Relaxed structures from a DFT study of Sn on Si's site at the C core of the basal 90° Shockley partial in SiC (P63mc)

They can include metastable forms and reference structures, such as a clean host or a free molecule. Learned potentials proposed many of the starting structures, and made any amorphous part.

The defect in the dipole's cell (C448Si447Sn, charge -2), relaxed in r2SCAN:
896
Lattice="19.5527 -20.1928 -1.5565 17.7566 20.1928 1.5522 0 0 12.3107" pbc="T T T"
C 8.893 -5.508 -0.068
C 17.575 -17.966 -0.012
Si 19.368 -17.34 -0.003
C 19.456 -15.447 -0.007
Si 15.944 -14.798 -0.008
Si 21.243 -14.825 -0.008
C 15.976 -12.906 -0.01
C 21.29 -12.918 -0.009
Si 14.212 -12.28 -0.011
Si 19.518 -12.289 -0.009
Si 24.854 -12.301 -0.016
C 14.208 -10.405 -0.013
C 19.523 -10.395 -0.01
C 24.865 -10.389 -0.012
Si 12.433 -9.795 -0.015
Si 17.746 -9.768 -0.011
Si 23.084 -9.751 -0.011
Si 28.432 -9.754 -0.014
C 12.414 -7.921 -0.021
C 17.722 -7.875 -0.012
C 23.076 -7.84 -0.009
C 28.441 -7.826 -0.008
Si 8.885 -7.357 -0.037
Si 14.176 -7.291 -0.015
Si 19.492 -7.241 -0.01
Si 24.857 -7.194 -0.008
Si 30.233 -7.202 -0.015
C 14.139 -5.417 -0.014
C 19.44 -5.351 -0.009
C 24.831 -5.282 -0.003
C 30.26 -5.288 -0.019
Si 10.654 -4.898 -0.026
Si 5.406 -4.814 -0.022
Si 15.883 -4.754 -0.01
Si 21.205 -4.705 -0.01
Si 32.08 -4.688 -0.01
Si 26.62 -4.615 0.031
C 10.678 -3.07 -0.023
C 5.485 -2.929 -0.02
C 15.791 -2.863 -0.004
C 21.092 -2.81 -0.012
C 32.161 -2.784 -0.014
Si 14.008 -2.266 -0.004
Si 3.785 -2.234 0.012
Si 19.274 -2.198 -0.008
Si 24.646 -2.113 0.013
Si 30.373 -2.106 -0.027
C 13.824 -0.376 0.007
C 19.061 -0.313 -0.005
C 36.006 -0.306 -0.002
Si 12.039 0.209 0.048
C 26.566 -2.684 0.091
C 4.049 -0.343 0.076
Si 5.926 0.253 0.131
Si 27.169 0.537 0.371
Sn 9.347 0.238 1.121
C 8.079 -3.013 1.341
Si 8.033 -4.869 1.449
Si 25.08 0.534 1.404
C 8.913 2.305 1.444
C 20.226 -17.98 1.537
Si 22.03 -17.362 1.54
C 22.118 -15.463 1.534
C 16.808 -15.432 1.529
Si 18.587 -14.813 1.53
Si 23.918 -14.843 1.529
C 13.33 -12.885 1.529
C 18.63 -12.913 1.53
C 23.959 -12.93 1.525
Si 16.863 -12.285 1.528
Si 22.183 -12.292 1.529
C 11.551 -10.413 1.525
C 16.863 -10.4 1.527
C 22.192 -10.389 1.528
C 27.539 -10.399 1.525
Si 9.775 -9.811 1.523
Si 15.089 -9.782 1.527
Si 20.411 -9.761 1.529
Si 25.759 -9.748 1.527
C 9.766 -7.946 1.51
C 15.066 -7.898 1.524
C 20.392 -7.86 1.529
C 25.761 -7.826 1.53
Si 11.533 -7.33 1.524
Si 16.828 -7.26 1.528
Si 22.168 -7.223 1.529
Si 27.548 -7.183 1.536
C 6.259 -5.454 1.514
C 11.515 -5.471 1.527
C 16.778 -5.375 1.53
C 22.121 -5.328 1.531
C 27.556 -5.265 1.548
Si 13.256 -4.802 1.526
Si 18.532 -4.728 1.53
Si 23.895 -4.673 1.534
Si 29.384 -4.654 1.534
C 2.885 -2.871 1.544
C 13.196 -2.922 1.536
C 18.422 -2.835 1.533
C 23.78 -2.779 1.536
C 29.453 -2.759 1.535
Si 6.363 -2.363 1.527
Si 11.43 -2.343 1.521
Si 16.621 -2.219 1.538
Si 21.944 -2.173 1.532
Si 33.115 -2.173 1.53
C 21.694 -0.291 1.53
C 33.359 -0.284 1.503
Si 19.896 0.328 1.538
Si 35.156 0.338 1.525
Si 29.927 0.397 1.527
C 14.377 2.174 1.546
C 19.722 2.221 1.54
Si 5.167 2.804 1.549
Si 10.743 2.808 1.525
Si 16.149 2.82 1.543
Si 21.466 2.865 1.539
Si 31.857 2.891 1.543
C 5.245 4.708 1.541
C 10.695 4.697 1.532
C 16.065 4.712 1.542
C 21.395 4.75 1.544
C 31.923 4.779 1.545
Si 7.047 5.331 1.515
Si 12.472 5.331 1.539
Si 17.836 5.354 1.542
Si 28.428 5.454 1.548
C 7.08 7.248 1.53
C 12.449 7.238 1.541
C 17.798 7.25 1.543
C 23.119 7.282 1.547
C 28.428 7.32 1.543
Si 10.656 7.863 1.539
Si 16.012 7.869 1.543
Si 21.342 7.886 1.545
Si 26.654 7.912 1.548
C 10.658 9.78 1.543
C 16.006 9.764 1.545
C 21.328 9.764 1.543
C 26.645 9.774 1.538
Si 14.228 10.404 1.545
Si 19.557 10.395 1.544
Si 24.869 10.38 1.54
C 24.867 12.248 1.534
C 14.25 12.309 1.548
C 19.571 12.285 1.546
Si 16.039 12.93 1.548
Si 21.346 12.898 1.543
C 21.387 14.778 1.544
Si 27.661 -2.09 1.608
C 11.308 -0.487 1.576
C 1.336 -0.317 1.554
C 16.404 -0.334 1.555
Si 3.142 0.308 1.576
Si 14.583 0.279 1.577
C 3.345 2.197 1.556
C 30.082 2.288 1.558
C 24.908 2.386 1.551
Si 26.662 2.99 1.602
C 26.665 4.846 1.574
Si 23.147 5.403 1.551
C 16.094 14.822 1.551
Si 17.889 15.45 1.551
C 18 17.344 1.558
Si 16.252 17.996 1.555
C 28.155 -0.239 1.737
C 6.693 -0.536 1.796
C 8.174 -0.583 2.602
Si 8.791 -2.371 2.918
Si 8.883 -7.341 3.043
C 8.877 -5.48 3.016
Si 10.619 -4.835 3.046
C 10.572 -2.941 3.049
Si 24.687 -2.117 3.044
C 30.818 -0.25 3.016
C 24.41 -0.235 3.001
Si 22.556 0.36 3.049
Si 7.908 2.777 3.004
C 7.94 4.683 3.044
C 17.571 -17.966 3.069
Si 19.361 -17.343 3.071
C 19.453 -15.447 3.071
Si 15.953 -14.788 3.068
Si 21.242 -14.821 3.072
C 15.982 -12.9 3.069
C 21.289 -12.917 3.068
Si 14.214 -12.282 3.069
Si 19.517 -12.289 3.069
Si 24.855 -12.303 3.063
C 14.21 -10.408 3.067
C 19.523 -10.394 3.068
C 24.866 -10.39 3.066
Si 12.436 -9.8 3.064
Si 17.745 -9.769 3.067
Si 23.084 -9.752 3.068
Si 28.432 -9.753 3.066
C 12.421 -7.931 3.058
C 17.722 -7.876 3.067
C 23.076 -7.841 3.068
C 28.442 -7.826 3.075
Si 14.178 -7.29 3.063
Si 19.491 -7.242 3.068
Si 24.858 -7.195 3.07
Si 30.233 -7.203 3.076
C 14.14 -5.415 3.064
C 19.439 -5.352 3.07
C 24.833 -5.286 3.07
C 30.262 -5.288 3.085
Si 5.407 -4.82 3.067
Si 15.881 -4.75 3.069
Si 21.203 -4.706 3.07
Si 32.086 -4.696 3.076
Si 26.622 -4.618 3.076
C 5.492 -2.946 3.078
C 15.783 -2.858 3.076
C 21.086 -2.815 3.07
C 32.18 -2.804 3.08
C 26.574 -2.687 3.08
Si 13.993 -2.253 3.081
Si 3.779 -2.245 3.086
Si 19.271 -2.199 3.073
Si 30.411 -2.11 3.072
C 13.728 -0.37 3.142
C 3.948 -0.348 3.124
C 19.051 -0.315 3.071
C 35.993 -0.303 3.078
Si 0.496 0.325 3.099
Si 17.252 0.31 3.083
Si 32.561 0.362 3.052
C 6.05 2.144 3.08
C 11.648 2.117 3.079
C 17.067 2.204 3.079
C 22.352 2.248 3.08
C 32.708 2.254 3.077
C 27.524 2.376 3.148
Si 13.445 2.78 3.085
Si 18.822 2.843 3.077
Si 24.07 2.929 3.101
Si 34.486 2.871 3.08
Si 29.276 2.995 3.092
C 13.374 4.682 3.079
C 18.74 4.731 3.08
C 24.03 4.801 3.1
C 29.301 4.849 3.083
Si 9.752 5.295 3.07
Si 15.154 5.335 3.082
Si 20.5 5.373 3.082
Si 25.784 5.442 3.107
Si 31.075 5.432 3.083
C 9.76 7.222 3.078
C 15.123 7.239 3.083
C 20.463 7.262 3.083
C 25.771 7.309 3.091
Si 7.977 7.875 3.074
Si 13.334 7.865 3.084
Si 18.682 7.877 3.082
Si 23.995 7.902 3.086
Si 29.315 7.915 3.083
C 13.332 9.771 3.085
C 18.671 9.764 3.082
C 23.984 9.768 3.08
Si 11.552 10.424 3.083
Si 16.897 10.399 3.083
Si 22.212 10.39 3.081
C 11.568 12.346 3.086
C 16.918 12.296 3.086
C 22.218 12.27 3.08
Si 18.698 12.918 3.085
Si 23.992 12.869 3.073
Si 13.365 12.953 3.085
C 18.752 14.806 3.089
C 13.41 14.851 3.087
Si 20.536 15.429 3.086
Si 15.22 15.467 3.089
C 15.325 17.363 3.091
Si 18.906 17.983 3.097
Si 11.85 0.211 3.173
Si 5.73 0.25 3.172
Si 27.877 0.563 3.444
Si 8.292 0.221 4.336
C 8.049 -3.022 4.505
Si 29.967 0.538 4.473
C 8.774 2.09 4.51
C 20.223 -17.977 4.612
Si 22.03 -17.354 4.62
C 22.117 -15.459 4.609
C 16.806 -15.436 4.608
Si 18.587 -14.811 4.611
Si 23.913 -14.847 4.603
C 13.326 -12.893 4.608
C 18.629 -12.912 4.608
C 23.958 -12.932 4.602
Si 16.863 -12.284 4.608
Si 22.182 -12.293 4.606
C 11.552 -10.414 4.603
C 16.863 -10.399 4.607
C 22.192 -10.39 4.606
C 27.54 -10.4 4.602
Si 9.776 -9.811 4.597
Si 15.089 -9.779 4.605
Si 20.411 -9.761 4.607
Si 25.76 -9.747 4.605
C 9.766 -7.948 4.582
C 15.065 -7.895 4.603
C 20.394 -7.859 4.607
C 25.761 -7.825 4.609
Si 11.531 -7.326 4.587
Si 16.827 -7.259 4.605
Si 22.171 -7.22 4.607
Si 27.544 -7.174 4.613
C 6.254 -5.469 4.599
C 11.509 -5.462 4.579
C 16.777 -5.374 4.607
C 22.128 -5.323 4.608
C 27.535 -5.242 4.626
Si 8.018 -4.875 4.559
Si 13.252 -4.802 4.599
Si 18.532 -4.727 4.609
Si 23.906 -4.666 4.607
Si 29.34 -4.604 4.611
C 2.884 -2.868 4.624
C 13.185 -2.921 4.606
C 18.42 -2.834 4.612
C 23.814 -2.764 4.599
C 29.338 -2.632 4.607
Si 11.415 -2.367 4.617
Si 6.368 -2.298 4.617
Si 16.621 -2.218 4.615
Si 21.956 -2.171 4.602
Si 33.125 -2.172 4.611
C 1.345 -0.318 4.648
C 16.417 -0.331 4.623
C 21.696 -0.292 4.579
C 33.356 -0.283 4.609
Si 14.608 0.285 4.639
Si 19.896 0.328 4.6
Si 35.155 0.34 4.622
Si 25.118 0.389 4.6
C 3.355 2.193 4.643
C 14.393 2.18 4.62
C 19.718 2.221 4.615
C 24.955 2.287 4.632
C 30.14 2.388 4.621
Si 10.667 2.683 4.596
Si 5.185 2.794 4.643
Si 16.157 2.824 4.619
Si 21.461 2.865 4.616
Si 31.893 2.935 4.62
C 10.649 4.623 4.61
C 5.25 4.699 4.623
C 16.071 4.714 4.619
C 21.392 4.751 4.621
C 26.663 4.833 4.649
C 31.941 4.807 4.62
Si 7.052 5.316 4.599
Si 12.447 5.297 4.617
Si 17.839 5.356 4.619
Si 23.141 5.415 4.627
Si 28.429 5.444 4.632
C 7.081 7.24 4.612
C 12.436 7.218 4.618
C 17.799 7.251 4.621
C 23.115 7.29 4.624
C 28.428 7.314 4.624
Si 10.653 7.861 4.617
Si 16.013 7.87 4.621
Si 21.34 7.889 4.622
Si 26.654 7.911 4.626
C 10.658 9.778 4.621
C 16.006 9.765 4.622
C 21.327 9.766 4.62
C 26.645 9.772 4.615
Si 14.229 10.407 4.623
Si 19.556 10.396 4.622
Si 24.87 10.383 4.617
C 14.25 12.312 4.624
C 19.57 12.285 4.623
C 24.867 12.253 4.611
Si 16.039 12.931 4.625
Si 21.345 12.897 4.621
C 16.094 14.824 4.627
C 21.387 14.776 4.623
Si 17.889 15.452 4.628
C 17.999 17.348 4.635
Si 16.248 17.997 4.632
Si 27.383 -2.063 4.674
C 6.551 -0.4 4.722
Si 3.156 0.304 4.677
Si 26.668 2.971 4.675
C 11.024 -0.536 4.82
C 26.892 -0.232 4.799
C 9.476 -0.553 5.511
Si 8.972 -2.388 5.968
C 17.574 -17.966 6.144
C 19.454 -15.447 6.148
Si 15.944 -14.798 6.147
Si 21.241 -14.825 6.148
C 15.976 -12.906 6.146
C 21.289 -12.918 6.146
Si 14.212 -12.28 6.145
Si 19.517 -12.289 6.146
Si 24.855 -12.304 6.14
C 14.207 -10.405 6.142
C 19.523 -10.395 6.145
C 24.866 -10.391 6.143
Si 12.433 -9.794 6.14
Si 17.746 -9.768 6.145
Si 23.085 -9.752 6.145
Si 28.433 -9.754 6.141
C 12.414 -7.92 6.134
C 17.723 -7.875 6.144
C 23.077 -7.841 6.146
C 28.442 -7.826 6.148
Si 8.885 -7.358 6.12
Si 14.174 -7.286 6.141
Si 19.492 -7.241 6.146
Si 24.858 -7.194 6.147
Si 30.234 -7.202 6.14
C 8.891 -5.51 6.092
C 14.134 -5.409 6.142
C 19.44 -5.351 6.146
C 30.26 -5.287 6.136
Si 10.646 -4.89 6.132
Si 5.404 -4.814 6.135
Si 15.879 -4.75 6.146
Si 21.205 -4.705 6.146
Si 32.08 -4.688 6.146
C 10.653 -3.058 6.14
C 5.479 -2.931 6.14
C 21.093 -2.81 6.143
C 32.161 -2.784 6.141
Si 19.274 -2.197 6.148
Si 30.374 -2.106 6.128
C 24.234 -0.259 6.103
C 30.639 -0.217 6.081
Si 22.491 0.352 6.128
Si 32.496 0.373 6.129
C 11.681 2.122 6.138
Si 7.935 2.729 6.1
C 7.951 4.655 6.132
Si 9.754 5.287 6.147
Si 19.366 -17.34 6.153
C 24.831 -5.282 6.152
Si 26.62 -4.615 6.186
C 15.78 -2.859 6.152
C 26.567 -2.683 6.246
Si 13.993 -2.255 6.152
Si 3.779 -2.235 6.171
Si 24.647 -2.113 6.168
C 13.787 -0.367 6.176
C 4.027 -0.344 6.238
C 19.063 -0.312 6.151
C 36.004 -0.306 6.154
Si 11.988 0.228 6.214
Si 0.487 0.327 6.173
Si 17.251 0.31 6.163
C 6.085 2.147 6.194
C 17.066 2.204 6.16
C 22.343 2.247 6.151
C 32.696 2.254 6.157
C 27.514 2.354 6.227
Si 13.459 2.794 6.15
Si 18.823 2.841 6.157
Si 24.064 2.933 6.154
Si 29.271 2.946 6.176
Si 34.478 2.864 6.159
C 13.38 4.689 6.155
C 18.74 4.729 6.159
C 24.028 4.803 6.159
C 29.294 4.819 6.169
Si 15.157 5.337 6.156
Si 20.5 5.372 6.16
Si 25.785 5.441 6.181
Si 31.067 5.419 6.161
C 9.761 7.216 6.154
C 15.124 7.24 6.158
C 20.463 7.261 6.161
C 25.77 7.308 6.167
Si 7.979 7.872 6.151
Si 13.333 7.86 6.157
Si 18.683 7.877 6.16
Si 23.995 7.901 6.163
Si 29.315 7.915 6.16
C 13.333 9.766 6.159
C 18.671 9.764 6.161
C 23.984 9.768 6.157
Si 11.554 10.418 6.16
Si 16.897 10.399 6.161
Si 22.211 10.388 6.159
C 11.574 12.334 6.164
C 16.917 12.296 6.163
C 22.216 12.267 6.158
Si 18.698 12.919 6.163
Si 23.99 12.862 6.153
Si 13.368 12.95 6.166
C 13.416 14.848 6.169
C 18.751 14.807 6.166
Si 20.536 15.43 6.165
Si 15.222 15.467 6.168
C 15.331 17.363 6.172
Si 18.906 17.982 6.179
Si 5.896 0.252 6.3
Si 27.169 0.537 6.526
Si 9.402 0.209 7.344
C 8.068 -3.028 7.514
Si 8.029 -4.878 7.61
Si 25.08 0.533 7.559
C 8.961 2.103 7.572
C 20.225 -17.979 7.693
Si 22.029 -17.361 7.695
C 22.117 -15.462 7.689
C 16.807 -15.432 7.685
Si 18.586 -14.813 7.685
Si 23.916 -14.844 7.682
C 13.33 -12.885 7.684
C 18.63 -12.912 7.685
C 23.957 -12.931 7.68
Si 16.863 -12.285 7.684
Si 22.182 -12.292 7.684
C 11.552 -10.415 7.68
C 16.863 -10.4 7.682
C 22.192 -10.389 7.684
C 27.541 -10.4 7.679
Si 9.776 -9.813 7.678
Si 15.088 -9.781 7.681
Si 20.411 -9.761 7.684
Si 25.76 -9.748 7.682
C 9.767 -7.949 7.664
C 15.066 -7.898 7.678
C 20.393 -7.86 7.684
C 25.762 -7.826 7.686
Si 11.532 -7.329 7.678
Si 16.828 -7.259 7.682
Si 22.168 -7.223 7.684
Si 27.549 -7.183 7.691
C 6.255 -5.459 7.671
C 11.512 -5.468 7.68
C 16.778 -5.374 7.683
C 22.122 -5.328 7.686
C 27.557 -5.265 7.703
Si 13.246 -4.791 7.68
Si 18.532 -4.727 7.684
Si 23.896 -4.673 7.689
Si 29.384 -4.654 7.689
C 2.881 -2.873 7.701
C 13.173 -2.9 7.691
C 18.421 -2.834 7.686
C 23.78 -2.779 7.691
C 29.453 -2.759 7.69
Si 6.364 -2.359 7.68
Si 11.398 -2.314 7.675
Si 16.62 -2.218 7.69
Si 21.945 -2.173 7.687
Si 33.115 -2.173 7.685
C 11.155 -0.424 7.737
C 1.332 -0.317 7.714
C 16.401 -0.332 7.706
C 21.696 -0.291 7.685
C 33.358 -0.284 7.659
Si 3.137 0.308 7.736
Si 14.58 0.283 7.728
Si 19.899 0.329 7.693
Si 35.155 0.338 7.682
Si 29.927 0.397 7.682
C 3.345 2.196 7.714
C 14.379 2.177 7.701
C 19.722 2.222 7.695
C 30.082 2.288 7.714
C 24.908 2.386 7.706
Si 5.169 2.801 7.705
Si 10.746 2.76 7.672
Si 16.15 2.821 7.698
Si 21.467 2.865 7.694
Si 31.857 2.891 7.699
C 5.245 4.705 7.698
C 10.686 4.664 7.687
C 16.066 4.713 7.697
C 21.396 4.75 7.7
C 26.665 4.846 7.729
C 31.923 4.778 7.7
Si 7.051 5.316 7.67
Si 12.465 5.317 7.694
Si 17.836 5.355 7.697
Si 23.147 5.403 7.706
Si 28.428 5.453 7.703
C 7.081 7.239 7.685
C 12.445 7.229 7.697
C 17.798 7.25 7.698
C 23.119 7.282 7.702
C 28.428 7.319 7.698
Si 10.654 7.858 7.694
Si 16.012 7.869 7.699
Si 21.342 7.886 7.7
Si 26.654 7.912 7.703
C 10.658 9.776 7.699
C 16.006 9.764 7.7
C 21.328 9.764 7.698
C 26.645 9.773 7.693
Si 14.228 10.403 7.7
Si 19.557 10.395 7.699
Si 24.869 10.38 7.695
C 24.866 12.247 7.69
C 14.25 12.308 7.703
C 19.57 12.285 7.701
Si 16.038 12.93 7.703
Si 21.345 12.898 7.698
C 16.094 14.822 7.706
C 21.385 14.777 7.7
Si 17.888 15.45 7.707
C 17.999 17.343 7.714
Si 16.251 17.996 7.711
Si 27.661 -2.09 7.763
Si 26.662 2.989 7.758
C 6.721 -0.522 7.91
C 28.155 -0.239 7.893
C 8.245 -0.52 8.589
Si 8.804 -2.353 9.057
Si 7.933 2.732 9.134
C 17.571 -17.966 9.224
Si 19.36 -17.342 9.226
C 19.453 -15.447 9.226
Si 15.953 -14.788 9.224
Si 21.242 -14.821 9.227
C 15.982 -12.9 9.224
C 21.288 -12.916 9.223
Si 14.214 -12.282 9.224
Si 19.517 -12.289 9.224
Si 24.855 -12.302 9.215
C 14.21 -10.408 9.221
C 19.523 -10.394 9.223
C 24.866 -10.39 9.221
Si 12.436 -9.8 9.218
Si 17.745 -9.769 9.222
Si 23.084 -9.752 9.223
Si 28.432 -9.753 9.22
C 12.421 -7.932 9.211
C 17.722 -7.876 9.221
C 23.076 -7.841 9.223
C 28.442 -7.826 9.23
Si 8.885 -7.347 9.197
Si 14.178 -7.29 9.214
Si 19.491 -7.242 9.222
Si 24.858 -7.195 9.225
Si 30.233 -7.203 9.231
C 8.88 -5.49 9.169
C 14.14 -5.414 9.213
C 19.439 -5.352 9.224
C 24.833 -5.286 9.225
C 30.262 -5.288 9.24
Si 5.406 -4.82 9.22
Si 10.619 -4.836 9.199
Si 15.881 -4.75 9.221
Si 21.203 -4.706 9.224
Si 32.086 -4.696 9.231
Si 26.622 -4.618 9.232
C 5.489 -2.943 9.229
C 10.576 -2.943 9.204
C 15.784 -2.857 9.226
C 21.087 -2.815 9.224
C 32.18 -2.804 9.236
C 26.574 -2.687 9.235
Si 13.996 -2.253 9.23
Si 3.778 -2.246 9.24
Si 19.272 -2.199 9.226
Si 24.687 -2.117 9.2
Si 30.411 -2.111 9.227
C 19.053 -0.315 9.224
C 30.817 -0.25 9.172
C 35.993 -0.303 9.235
C 24.41 -0.235 9.157
Si 17.255 0.311 9.234
Si 22.556 0.36 9.204
Si 32.56 0.362 9.208
C 6.061 2.134 9.23
C 11.66 2.116 9.239
C 17.067 2.205 9.234
C 22.352 2.248 9.235
C 32.708 2.254 9.233
Si 13.448 2.782 9.242
Si 18.822 2.843 9.232
Si 34.486 2.871 9.236
Si 29.276 2.994 9.248
C 7.95 4.653 9.185
C 13.374 4.682 9.235
C 18.74 4.731 9.235
C 29.301 4.849 9.239
Si 9.754 5.282 9.221
Si 15.154 5.335 9.237
Si 20.5 5.373 9.237
Si 31.075 5.432 9.239
C 9.76 7.214 9.232
C 15.122 7.239 9.237
C 20.463 7.262 9.238
C 25.771 7.309 9.246
Si 7.979 7.873 9.225
Si 13.333 7.861 9.238
Si 18.683 7.877 9.237
Si 23.995 7.901 9.241
Si 29.315 7.914 9.238
C 13.332 9.768 9.239
C 18.671 9.764 9.238
C 23.984 9.767 9.235
Si 11.552 10.423 9.237
Si 16.897 10.399 9.239
Si 22.211 10.389 9.237
C 11.568 12.345 9.241
C 16.917 12.296 9.241
C 22.216 12.268 9.236
Si 18.697 12.918 9.241
Si 23.99 12.866 9.229
Si 13.365 12.953 9.24
C 18.75 14.806 9.244
C 13.41 14.851 9.242
Si 20.534 15.428 9.242
Si 15.219 15.467 9.245
C 15.325 17.363 9.247
C 3.966 -0.351 9.276
C 13.721 -0.37 9.28
Si 5.755 0.242 9.308
Si 11.85 0.212 9.32
Si 0.495 0.326 9.256
C 27.523 2.375 9.304
Si 24.07 2.929 9.256
C 24.03 4.801 9.256
Si 25.784 5.442 9.262
Si 18.903 17.982 9.254
Si 27.877 0.563 9.599
Si 8.335 0.215 10.387
C 8.043 -3.038 10.629
Si 29.967 0.538 10.629
C 9.768 -7.95 10.737
Si 11.532 -7.329 10.741
C 11.514 -5.466 10.73
Si 8.015 -4.886 10.701
C 21.695 -0.292 10.734
C 8.785 2.089 10.67
Si 7.052 5.319 10.737
C 20.224 -17.977 10.766
Si 22.032 -17.354 10.773
C 22.118 -15.459 10.763
C 16.806 -15.436 10.764
Si 18.588 -14.81 10.766
Si 23.915 -14.846 10.755
C 13.327 -12.893 10.764
C 18.629 -12.912 10.764
C 23.959 -12.931 10.756
Si 16.863 -12.284 10.764
Si 22.183 -12.293 10.761
C 11.552 -10.414 10.758
C 16.863 -10.399 10.762
C 22.192 -10.39 10.762
C 27.539 -10.399 10.756
Si 9.776 -9.813 10.753
Si 15.089 -9.779 10.759
Si 20.411 -9.761 10.762
Si 25.759 -9.746 10.76
C 15.066 -7.896 10.756
C 20.394 -7.859 10.762
C 25.761 -7.824 10.764
Si 16.827 -7.26 10.759
Si 22.171 -7.22 10.763
Si 27.544 -7.174 10.769
C 6.251 -5.473 10.751
C 16.778 -5.374 10.76
C 22.127 -5.323 10.763
C 27.535 -5.242 10.781
Si 13.26 -4.81 10.753
Si 18.532 -4.727 10.763
Si 23.906 -4.666 10.762
Si 29.339 -4.604 10.766
C 2.885 -2.868 10.78
C 13.209 -2.935 10.758
C 18.422 -2.835 10.765
C 23.813 -2.764 10.755
C 29.337 -2.632 10.762
Si 11.449 -2.383 10.762
Si 6.374 -2.304 10.764
Si 16.624 -2.219 10.766
Si 21.955 -2.171 10.757
Si 33.125 -2.173 10.767
Si 27.383 -2.063 10.829
C 1.353 -0.318 10.802
C 16.422 -0.333 10.77
C 33.356 -0.283 10.765
Si 3.168 0.303 10.827
Si 14.616 0.284 10.78
Si 19.895 0.327 10.755
Si 35.155 0.34 10.778
Si 25.118 0.389 10.756
C 3.359 2.192 10.794
C 14.393 2.178 10.776
C 19.717 2.22 10.77
C 24.954 2.287 10.788
C 30.14 2.388 10.776
Si 10.674 2.684 10.751
Si 5.19 2.791 10.791
Si 16.157 2.824 10.775
Si 21.46 2.865 10.772
Si 31.893 2.935 10.776
Si 26.668 2.971 10.83
C 10.651 4.623 10.768
C 5.252 4.697 10.773
C 16.071 4.714 10.774
C 21.392 4.751 10.776
C 26.663 4.833 10.805
C 31.941 4.807 10.776
Si 12.448 5.298 10.772
Si 17.839 5.356 10.774
Si 23.141 5.415 10.782
Si 28.429 5.444 10.788
C 7.08 7.241 10.758
C 12.437 7.218 10.774
C 17.799 7.251 10.776
C 23.115 7.289 10.78
C 28.429 7.313 10.779
Si 10.653 7.861 10.77
Si 16.013 7.87 10.775
Si 21.339 7.889 10.777
Si 26.654 7.91 10.782
C 10.658 9.779 10.775
C 16.006 9.765 10.777
C 21.327 9.765 10.775
C 26.645 9.771 10.771
Si 14.229 10.406 10.777
Si 19.556 10.395 10.777
Si 24.87 10.381 10.772
C 14.25 12.312 10.779
C 19.569 12.284 10.778
C 24.867 12.25 10.766
Si 16.039 12.931 10.78
Si 21.344 12.897 10.776
C 16.093 14.823 10.783
C 21.385 14.776 10.778
Si 17.888 15.452 10.784
C 17.998 17.348 10.792
Si 16.248 17.997 10.788
C 11.085 -0.555 10.94
C 6.607 -0.408 10.853
C 26.891 -0.232 10.954
C 9.553 -0.657 11.423
Si 8.998 -2.42 12.065
C 30.638 -0.217 12.236
Si 7.917 2.785 12.239
C 24.233 -0.259 12.259
Si 0.491 0.327 12.325
Si 17.249 0.308 12.317
Si 22.49 0.351 12.284
Si 32.496 0.373 12.284
C 11.669 2.114 12.303
C 6.088 2.152 12.344
C 17.065 2.202 12.315
C 22.342 2.247 12.306
C 32.696 2.255 12.312
Si 13.456 2.792 12.308
Si 18.822 2.84 12.313
Si 24.064 2.933 12.309
Si 29.271 2.946 12.332
Si 34.478 2.864 12.314
C 7.942 4.691 12.272
C 13.379 4.689 12.311
C 18.739 4.728 12.314
C 24.028 4.803 12.314
C 29.294 4.819 12.325
Si 9.754 5.302 12.299
Si 15.157 5.337 12.311
Si 20.5 5.371 12.316
Si 25.784 5.44 12.337
Si 31.067 5.419 12.316
C 9.761 7.225 12.308
C 15.124 7.24 12.313
C 20.463 7.261 12.316
C 25.77 7.308 12.323
Si 7.978 7.875 12.303
Si 13.335 7.864 12.311
Si 18.683 7.877 12.316
Si 23.995 7.901 12.318
Si 29.315 7.915 12.315
C 13.334 9.768 12.314
C 18.671 9.764 12.316
C 23.984 9.768 12.312
Si 11.554 10.419 12.315
Si 16.897 10.399 12.317
Si 22.21 10.387 12.314
C 11.573 12.335 12.319
C 16.917 12.296 12.319
C 22.215 12.265 12.313
Si 18.698 12.918 12.318
Si 23.989 12.859 12.307
Si 13.368 12.95 12.321
C 13.416 14.848 12.324
C 18.751 14.807 12.321
Si 20.536 15.43 12.32
Si 15.222 15.467 12.323
C 15.331 17.362 12.327
Si 18.908 17.982 12.334
C 27.514 2.354 12.382
